Relaxed structures from a DFT study of interstitial H in amorphous InGaZnO4 of low density (5.24 g/cm³)

They can include metastable forms and reference structures, such as a clean host or a free molecule. Learned potentials proposed many of the starting structures, and made any amorphous part.

A periodic cell (Ga24HIn24O96Zn24, charge -1), relaxed in HSE06:
169
Lattice="13.3354 0 0 0 13.3354 0 0 0 13.3354" pbc="T T T"
Zn 4.803 0.003 0.06
Ga 11.07 1.255 0.147
O 13.103 5.109 0.125
O 6.189 8.93 0.22
In 12.872 9.736 0.303
O 9.326 1.879 0.38
In 1.057 6.621 0.542
O 4.532 11.438 0.488
O 4.503 3.37 0.597
Zn 7.362 7.336 0.619
O 6.695 0.549 0.677
Ga 8.871 3.634 0.676
Ga 5.538 4.897 0.708
O 3.058 6.945 0.688
Zn 0.023 3.422 0.9
O 10.91 9.96 0.882
Ga 1.969 0.983 1.156
O 7.082 3.852 1.191
Zn 5.859 2.192 1.262
O 1.687 2.747 1.48
O 8.748 12.371 1.48
O 11.538 0.196 1.625
O 3.679 0.629 1.639
O 0.075 8.161 1.551
In 5.6 10.157 1.76
In 10.642 11.665 1.934
O 12.025 2.836 2.235
In 3.274 3.836 2.237
O 9.425 4.258 2.324
O 4.82 5.337 2.379
O 7.741 6.691 2.382
O 4.052 8.941 2.436
O 13.139 10.761 2.371
O 0.827 0.318 2.531
O 1.857 5.442 2.645
In 7.378 13.322 2.684
Ga 12.527 1.185 2.833
In 3.568 6.922 2.788
Zn 7.604 4.839 2.981
O 5.853 11.885 3.083
O 5.893 1.438 3.227
Ga 10.983 4.072 3.205
Ga 13.315 9.049 3.167
Ga 0.91 11.941 3.235
O 6.972 9.384 3.265
O 2.701 11.532 3.289
O 12.208 5.463 3.396
In 4.163 13.125 3.47
Ga 7.633 7.763 3.848
Ga 3.127 9.801 3.757
Ga 0.595 4.942 3.882
O 1.581 8.871 4.05
O 10.461 11.383 3.963
O 3.876 3.171 4.182
O 0.644 3.186 4.431
O 12.079 8.58 4.38
O 12.065 1 4.569
Ga 5.648 2.696 4.591
O 6.779 4.122 4.595
O 8.155 0.203 4.706
Zn 10.496 9.605 4.844
In 6.505 10.647 4.828
O 10.699 3.543 4.907
Zn 12.076 6.713 4.892
O 3.502 7.036 4.883
O 9.135 8.158 4.88
O 2.975 0.459 5.022
O 4.397 9.916 5.049
O 0.384 11.893 5.007
O 6.607 6.853 5.114
Ga 9.535 12.375 5.208
In 2.348 2.375 5.291
Zn 12.333 2.712 5.504
O 0.603 5.888 5.489
Zn 1.768 7.543 5.579
O 8.359 11.103 5.769
Ga 12.515 13.056 5.768
O 5.634 12.241 5.941
Ga 6.951 5.231 6.128
In 5.009 7.82 6.105
Zn 1.893 12.627 6.095
Ga 6.885 0.226 6.189
O 5.83 1.77 6.19
O 8.789 5.49 6.327
Ga 9.446 7.171 6.419
O 10.863 12.697 6.479
Zn 10.193 4.166 6.628
O 11.247 6.867 6.626
O 6.394 9.47 6.669
O 10.531 9.705 6.928
O 0.417 0.386 6.969
In 4.526 10.702 7.019
O 1.716 2.931 7.121
Zn 0.53 4.612 7.057
O 0.95 8.314 7.155
O 12.173 3.522 7.285
In 8.34 9.875 7.411
O 3.813 8.771 7.549
O 2.609 11.609 7.533
O 6.936 4.008 7.57
O 5.67 6.289 7.552
In 12.195 8.473 7.593
O 7.718 0.183 7.825
Zn 11.193 11.343 7.816
O 8.647 7.9 7.92
Zn 1.439 10.105 8.025
Ga 1.012 1.6 8.216
In 5.811 2.308 8.317
O 9.725 3.396 8.378
O 12.845 10.412 8.357
O 1.306 5.309 8.639
Zn 4.279 5.408 8.803
In 7.064 7.054 8.903
Ga 11.565 2.982 9.04
Ga 8.131 4.104 8.997
In 1.547 7.296 8.998
O 5.193 0.446 9.084
O 4.377 3.569 9.088
O 4.8 11.014 9.065
In 8.856 1.235 9.184
O 8.008 10.821 9.208
O 2.389 1.065 9.306
In 3.421 12.666 9.285
O 12.786 7.621 9.405
O 10.807 1.345 9.59
O 13.276 2.181 9.562
In 4.209 8.844 9.621
In 6.485 12.262 9.608
O 7.406 2.569 9.747
O 3.495 6.847 9.693
O 2.03 9.268 9.718
O 10.782 11.71 9.693
O 8.129 5.654 9.956
Zn 0.61 4.265 10.056
O 6.221 8.399 10.146
Zn 3.085 2.736 10.151
O 11.992 4.353 10.228
Zn 12.481 10.689 10.273
Ga 9.179 11.513 10.467
Zn 11.606 0.006 10.68
O 8.211 13.136 10.749
O 13.288 12.393 10.794
Ga 12.366 7.7 11.157
O 2.988 11.893 11.189
O 1.764 3.386 11.307
O 6.041 11.243 11.447
Zn 0.542 1.931 11.583
Zn 9.1 6.249 11.578
Zn 1.887 9.162 11.661
In 7.115 9.442 11.716
O 11.848 9.445 11.659
O 11.038 6.675 11.787
O 3.877 9.149 11.803
H 4.556 0.737 12.027
O 8.835 10.641 12.003
Ga 1.334 12.243 11.966
O 0.662 7.686 12.075
Ga 4.34 10.944 12.087
In 11.533 4.652 12.187
O 8.535 7.92 12.435
O 10.546 13.228 12.353
O 9.5 4.573 12.596
O 12.266 2.463 12.742
Zn 10.02 9.22 12.668
O 1.291 0.52 12.848
O 1.159 10.611 12.794
In 8.46 0.013 12.921
O 5.926 6.289 13.011
Zn 4.531 7.692 13.004

A periodic cell (Ga24HIn24O96Zn24, charge -1), relaxed in r2SCAN:
169
Lattice="13.3354 0 0 0 13.3354 0 0 0 13.3354" pbc="T T T"
Zn 4.83 0.016 0.054
Ga 11.097 1.222 0.12
O 13.13 5.118 0.095
O 6.186 8.942 0.204
In 12.888 9.62 0.275
O 9.346 1.81 0.369
O 4.52 11.471 0.516
O 4.563 3.343 0.576
Ga 8.923 3.576 0.614
In 1.067 6.62 0.615
Zn 7.364 7.373 0.619
O 6.739 0.475 0.68
Ga 5.588 4.883 0.687
O 3.089 6.923 0.652
Zn 0.061 3.419 0.845
O 10.936 9.896 0.906
Ga 1.988 0.977 1.147
O 7.134 3.813 1.143
Zn 5.918 2.146 1.224
O 1.713 2.75 1.454
O 8.843 12.305 1.541
O 11.597 0.188 1.607
O 3.705 0.651 1.633
O 0.104 8.153 1.671
In 5.578 10.141 1.765
In 10.779 11.62 1.994
O 12.088 2.844 2.206
In 3.316 3.815 2.211
O 9.507 4.258 2.243
O 4.864 5.321 2.366
O 7.722 6.675 2.379
O 3.992 8.949 2.424
O 13.061 10.789 2.422
O 0.873 0.329 2.554
O 1.885 5.448 2.625
In 7.433 13.268 2.695
Ga 12.563 1.194 2.822
In 3.608 6.914 2.769
Zn 7.699 4.8 2.883
O 5.881 11.842 3.095
O 5.919 1.379 3.208
Ga 11.044 4.074 3.175
Ga 13.267 9.08 3.25
Ga 0.905 11.943 3.248
O 6.896 9.303 3.3
O 2.694 11.529 3.266
O 12.251 5.489 3.383
In 4.187 13.095 3.453
Ga 3.099 9.798 3.777
Ga 0.632 4.948 3.878
Ga 7.582 7.7 3.884
O 10.476 11.355 4.027
O 3.933 3.166 4.17
O 1.529 8.946 4.151
O 0.7 3.183 4.412
Ga 5.691 2.646 4.548
O 6.894 4.013 4.466
O 12.044 8.576 4.479
O 12.087 0.986 4.558
O 8.149 0.165 4.749
O 10.798 3.519 4.874
Zn 12.08 6.684 4.917
O 3.482 7.05 4.876
O 9.083 8.152 4.894
Zn 10.43 9.586 4.888
In 6.488 10.609 4.856
O 3.027 0.439 5.04
O 0.393 11.884 5.032
O 4.372 9.921 5.063
O 6.581 6.774 5.205
In 2.396 2.36 5.281
Ga 9.51 12.33 5.259
Zn 12.416 2.686 5.499
O 0.627 5.882 5.501
Zn 1.76 7.561 5.599
O 8.356 11.019 5.812
Ga 12.504 13.043 5.777
Ga 7.129 5.119 5.938
O 5.618 12.245 5.947
O 8.935 5.43 6.03
Zn 1.895 12.644 6.094
Ga 6.882 0.205 6.231
O 5.921 1.822 6.215
In 4.938 7.766 6.206
Ga 9.425 7.135 6.407
O 10.854 12.693 6.51
Zn 10.393 4.268 6.585
O 11.229 6.796 6.657
O 6.323 9.434 6.718
O 0.42 0.439 6.945
O 10.461 9.63 6.997
In 4.477 10.713 7.024
O 1.809 2.93 7.135
Zn 0.657 4.615 7.058
O 0.916 8.295 7.177
O 12.282 3.558 7.265
In 8.275 9.779 7.481
O 6.93 4.251 7.56
In 12.169 8.439 7.604
O 3.662 8.818 7.585
O 2.578 11.646 7.556
O 7.776 0.032 7.834
O 5.278 6.415 7.814
Zn 11.155 11.299 7.805
O 8.507 7.747 7.883
Zn 1.431 10.114 8.01
Ga 1.046 1.614 8.218
In 5.766 2.428 8.306
O 9.816 3.514 8.315
O 12.82 10.397 8.337
O 1.522 5.309 8.629
Ga 8.214 4.155 8.943
In 6.904 6.93 8.942
O 5.211 0.496 9.036
Ga 11.609 3.045 9.019
Zn 3.947 5.445 8.953
In 1.515 7.351 9.046
O 4.812 11.031 9.07
In 8.883 1.195 9.153
O 4.357 3.617 9.203
O 8 10.699 9.327
In 3.438 12.686 9.3
O 2.38 1.073 9.363
O 12.766 7.568 9.441
O 10.826 1.419 9.588
O 13.304 2.22 9.556
O 7.449 2.597 9.596
In 4.172 8.852 9.649
In 6.507 12.282 9.581
O 10.779 11.761 9.664
O 1.957 9.357 9.759
Zn 0.691 4.29 10.039
O 8.127 5.645 9.993
O 3.342 6.916 9.992
Zn 3.104 2.697 10.239
O 12.077 4.435 10.181
O 6.177 8.386 10.182
Zn 12.489 10.716 10.252
Ga 9.206 11.52 10.483
Zn 11.642 0.049 10.636
O 13.313 12.42 10.735
O 8.229 13.148 10.716
Ga 12.3 7.746 11.178
O 2.991 11.933 11.216
O 1.768 3.4 11.351
O 6.031 11.307 11.462
Zn 0.532 1.936 11.563
Zn 9.084 6.273 11.595
O 11.749 9.5 11.597
Zn 1.878 9.211 11.693
In 7.11 9.496 11.679
O 11.013 6.683 11.826
O 3.856 9.19 11.835
Ga 1.316 12.261 11.965
H 4.578 0.804 12.063
O 8.807 10.791 12.105
Ga 4.334 10.977 12.112
In 11.55 4.653 12.151
O 0.525 7.87 12.249
O 10.606 13.188 12.315
O 8.535 7.981 12.416
O 9.501 4.535 12.522
O 12.26 2.475 12.705
Zn 9.982 9.296 12.696
O 1.268 0.543 12.845
O 1.136 10.655 12.834
Zn 4.542 7.678 12.943
In 8.514 13.183 12.937
O 5.962 6.293 12.997

A periodic cell (Ga24HIn24O96Zn24, charge -1), relaxed in HSE06:
169
Lattice="13.3354 0 0 0 13.3354 0 0 0 13.3354" pbc="T T T"
Zn 4.83 0.009 0.054
Ga 11.088 1.236 0.13
O 13.132 5.116 0.102
O 6.186 8.94 0.234
In 12.884 9.65 0.278
O 9.343 1.844 0.365
O 4.539 11.452 0.504
O 4.547 3.357 0.602
Ga 8.913 3.603 0.629
In 1.056 6.63 0.592
Zn 7.362 7.36 0.634
O 6.729 0.51 0.678
Ga 5.569 4.891 0.706
O 3.062 6.941 0.685
Zn 0.054 3.422 0.867
O 10.935 9.932 0.887
Ga 1.984 0.985 1.144
Zn 5.911 2.171 1.244
O 7.125 3.838 1.152
O 1.715 2.753 1.467
O 8.802 12.34 1.51
O 11.563 0.187 1.613
O 3.694 0.636 1.627
O 0.081 8.152 1.629
In 5.572 10.142 1.78
In 10.716 11.636 1.962
O 12.079 2.833 2.22
In 3.303 3.827 2.231
O 9.496 4.258 2.261
O 4.838 5.334 2.374
O 7.726 6.685 2.402
O 4.013 8.942 2.449
O 13.094 10.776 2.397
O 0.853 0.318 2.524
O 1.884 5.444 2.651
In 7.405 13.276 2.69
Ga 12.549 1.177 2.818
In 3.589 6.918 2.793
Zn 7.69 4.81 2.906
O 5.864 11.857 3.096
O 5.913 1.392 3.212
Ga 11.031 4.059 3.187
Ga 13.284 9.075 3.214
Ga 0.91 11.94 3.23
O 6.901 9.322 3.313
O 2.698 11.526 3.261
O 12.238 5.463 3.407
In 4.167 13.1 3.44
Ga 3.106 9.801 3.784
Ga 0.625 4.947 3.891
Ga 7.592 7.719 3.896
O 10.452 11.353 3.984
O 1.546 8.914 4.109
O 3.924 3.166 4.177
O 0.699 3.19 4.435
O 12.053 8.577 4.425
O 6.879 4.027 4.492
O 12.101 0.98 4.556
Ga 5.685 2.651 4.561
O 8.15 0.168 4.727
O 10.759 3.49 4.874
Zn 12.09 6.704 4.912
O 3.507 7.067 4.894
O 9.096 8.147 4.903
Zn 10.453 9.584 4.869
In 6.479 10.624 4.858
O 3.015 0.45 5.018
O 0.406 11.889 5.011
O 4.366 9.953 5.072
O 6.599 6.776 5.204
Ga 9.519 12.335 5.23
In 2.394 2.367 5.287
Zn 12.397 2.685 5.491
O 0.625 5.892 5.498
Zn 1.767 7.563 5.596
O 8.353 11.044 5.788
Ga 12.522 13.039 5.768
Ga 7.114 5.126 5.974
O 5.644 12.233 5.981
O 8.918 5.444 6.138
Zn 1.908 12.637 6.089
Ga 6.895 0.21 6.221
O 5.897 1.802 6.208
In 4.976 7.762 6.211
Ga 9.45 7.15 6.425
O 10.869 12.675 6.475
Zn 10.322 4.183 6.595
O 11.252 6.849 6.652
O 6.348 9.432 6.693
O 0.427 0.412 6.95
O 10.488 9.658 6.973
In 4.497 10.7 7.037
O 1.777 2.922 7.124
Zn 0.607 4.609 7.055
O 0.932 8.314 7.176
O 12.236 3.531 7.269
In 8.299 9.815 7.441
O 6.93 4.167 7.544
In 12.186 8.463 7.614
O 3.73 8.795 7.59
O 2.597 11.634 7.551
O 7.77 0.111 7.832
O 5.422 6.404 7.793
Zn 11.162 11.317 7.812
O 8.566 7.813 7.901
Zn 1.431 10.122 8.033
Ga 1.038 1.602 8.213
In 5.783 2.385 8.307
O 9.773 3.458 8.341
O 12.823 10.405 8.353
O 1.416 5.318 8.627
Ga 8.178 4.147 8.949
Zn 4.109 5.443 8.948
Ga 11.593 3.013 9.028
In 6.984 7.012 8.955
In 1.53 7.332 9.02
O 5.211 0.477 9.052
O 4.805 11.028 9.074
In 8.863 1.225 9.175
O 4.375 3.596 9.169
O 7.999 10.773 9.245
O 2.391 1.064 9.331
In 3.439 12.678 9.296
O 12.785 7.597 9.434
O 13.292 2.193 9.548
O 10.807 1.393 9.592
O 7.424 2.603 9.643
In 6.495 12.276 9.592
In 4.185 8.842 9.652
O 1.989 9.319 9.748
O 10.767 11.741 9.676
O 3.38 6.893 9.909
Zn 0.664 4.278 10.037
O 8.14 5.656 9.97
Zn 3.111 2.692 10.214
O 12.047 4.385 10.206
O 6.195 8.411 10.193
Zn 12.472 10.718 10.266
Ga 9.177 11.519 10.466
Zn 11.61 0.029 10.653
O 8.215 13.149 10.734
O 13.293 12.417 10.768
Ga 12.326 7.738 11.172
O 2.987 11.919 11.206
O 1.771 3.391 11.322
O 6.033 11.282 11.454
Zn 0.538 1.937 11.566
Zn 9.1 6.266 11.59
O 11.779 9.48 11.62
Zn 1.882 9.203 11.683
In 7.102 9.478 11.727
O 11.034 6.674 11.8
O 3.864 9.178 11.831
H 4.571 0.774 12.036
O 8.809 10.72 12.047
Ga 1.32 12.259 11.965
Ga 4.336 10.968 12.101
In 11.555 4.656 12.164
O 0.558 7.835 12.215
O 10.572 13.211 12.333
O 8.532 7.953 12.439
O 9.519 4.553 12.55
O 12.267 2.468 12.725
Zn 9.993 9.272 12.682
O 1.287 0.539 12.84
O 1.132 10.646 12.816
In 8.494 13.268 12.931
O 5.939 6.296 13.018
Zn 4.526 7.682 12.981
